Relaxed crystal structures

Pt3Zn (P2/m), relaxed in r2SCAN:
{"group": "P2/m", "cell": {"a": 4.715, "b": 2.777, "c": 9.239, "beta": 102.34}, "sites": [["Zn", "2m", 0.8531, 0, 0.131], ["Pt", "2n", 0.3363, 0.5, 0.1101], ["Pt", "2m", 0.6183, 0, 0.3666], ["Pt", "2n", 0.1208, 0.5, 0.3693]]}

Pt3Zn (P2/m), relaxed in r2SCAN:
{"group": "P2/m", "cell": {"a": 4.708, "b": 2.79, "c": 13.523, "beta": 92.34}, "sites": [["Zn", "1a", 0, 0, 0], ["Pt", "1e", 0.5, 0.5, 0], ["Zn", "2m", 0.6331, 0, 0.165], ["Pt", "2n", 0.1335, 0.5, 0.1574], ["Pt", "2m", 0.3113, 0, 0.329], ["Pt", "2n", 0.8105, 0.5, 0.3232], ["Pt", "1c", 0, 0, 0.5], ["Pt", "1h", 0.5, 0.5, 0.5]]}

Pt3Zn (P2/m), relaxed in PBEsol:
{"group": "P2/m", "cell": {"a": 4.689, "b": 2.774, "c": 13.442, "beta": 92.39}, "sites": [["Zn", "1a", 0, 0, 0], ["Pt", "1e", 0.5, 0.5, 0], ["Zn", "2m", 0.6359, 0, 0.165], ["Pt", "2n", 0.1356, 0.5, 0.1583], ["Pt", "2m", 0.3143, 0, 0.3293], ["Pt", "2n", 0.8136, 0.5, 0.3245], ["Pt", "1c", 0, 0, 0.5], ["Pt", "1h", 0.5, 0.5, 0.5]]}

Pt3Zn (Pm-3m), relaxed in PBEsol:
{"group": "Pm-3m", "cell": {"a": 3.874}, "sites": [["Zn", "1a", 0, 0, 0], ["Pt", "3c", 0, 0.5, 0.5]]}

RhPt2Zn (P2/m), relaxed in r2SCAN:
{"group": "P2/m", "cell": {"a": 4.66, "b": 2.774, "c": 17.825, "beta": 91.88}, "sites": [["Zn", "2m", 0.202, 0, 0.0603], ["Pt", "2n", 0.6986, 0.5, 0.0629], ["Zn", "2m", 0.6156, 0, 0.1886], ["Pt", "2n", 0.1172, 0.5, 0.1827], ["Rh", "2m", 0.9704, 0, 0.3089], ["Rh", "2n", 0.4695, 0.5, 0.3072], ["Pt", "2m", 0.3232, 0, 0.4354], ["Pt", "2n", 0.8229, 0.5, 0.4327]]}

Pt11Zn5 (P2/m), relaxed in r2SCAN:
{"group": "P2/m", "cell": {"a": 4.665, "b": 2.808, "c": 17.898, "beta": 91.17}, "sites": [["Zn", "1a", 0, 0, 0], ["Pt", "1e", 0.5, 0.5, 0], ["Zn", "2m", 0.4011, 0, 0.1216], ["Pt", "2n", 0.8971, 0.5, 0.1226], ["Zn", "2m", 0.8062, 0, 0.2474], ["Pt", "2n", 0.3051, 0.5, 0.2407], ["Pt", "2m", 0.1574, 0, 0.3707], ["Pt", "2n", 0.6568, 0.5, 0.3666], ["Pt", "1g", 0.5, 0, 0.5], ["Pt", "1f", 0, 0.5, 0.5]]}

Pt13Cu2Zn5 (P2/m), relaxed in r2SCAN:
{"group": "P2/m", "cell": {"a": 4.629, "b": 2.801, "c": 22.286, "beta": 93.81}, "sites": [["Zn", "1a", 0, 0, 0], ["Pt", "1e", 0.5, 0.5, 0], ["Cu", "2m", 0.4134, 0, 0.0977], ["Pt", "2n", 0.9159, 0.5, 0.0971], ["Zn", "2m", 0.8129, 0, 0.1925], ["Pt", "2n", 0.3154, 0.5, 0.1964], ["Zn", "2m", 0.2575, 0, 0.2956], ["Pt", "2n", 0.7569, 0.5, 0.2902], ["Pt", "2m", 0.632, 0, 0.3953], ["Pt", "2n", 0.1311, 0.5, 0.3922], ["Pt", "1c", 0, 0, 0.5], ["Pt", "1h", 0.5, 0.5, 0.5]]}

Pt13Cu2Zn5 (P4/mmm), relaxed in r2SCAN:
{"group": "P4/mmm", "cell": {"a": 3.922, "c": 18.731}, "sites": [["Zn", "1a", 0, 0, 0], ["Pt", "1c", 0.5, 0.5, 0], ["Pt", "4i", 0, 0.5, 0.103], ["Zn", "2g", 0, 0, 0.1986], ["Cu", "2h", 0.5, 0.5, 0.1984], ["Pt", "4i", 0, 0.5, 0.2942], ["Zn", "2g", 0, 0, 0.3966], ["Pt", "2h", 0.5, 0.5, 0.3978], ["Pt", "2e", 0, 0.5, 0.5]]}
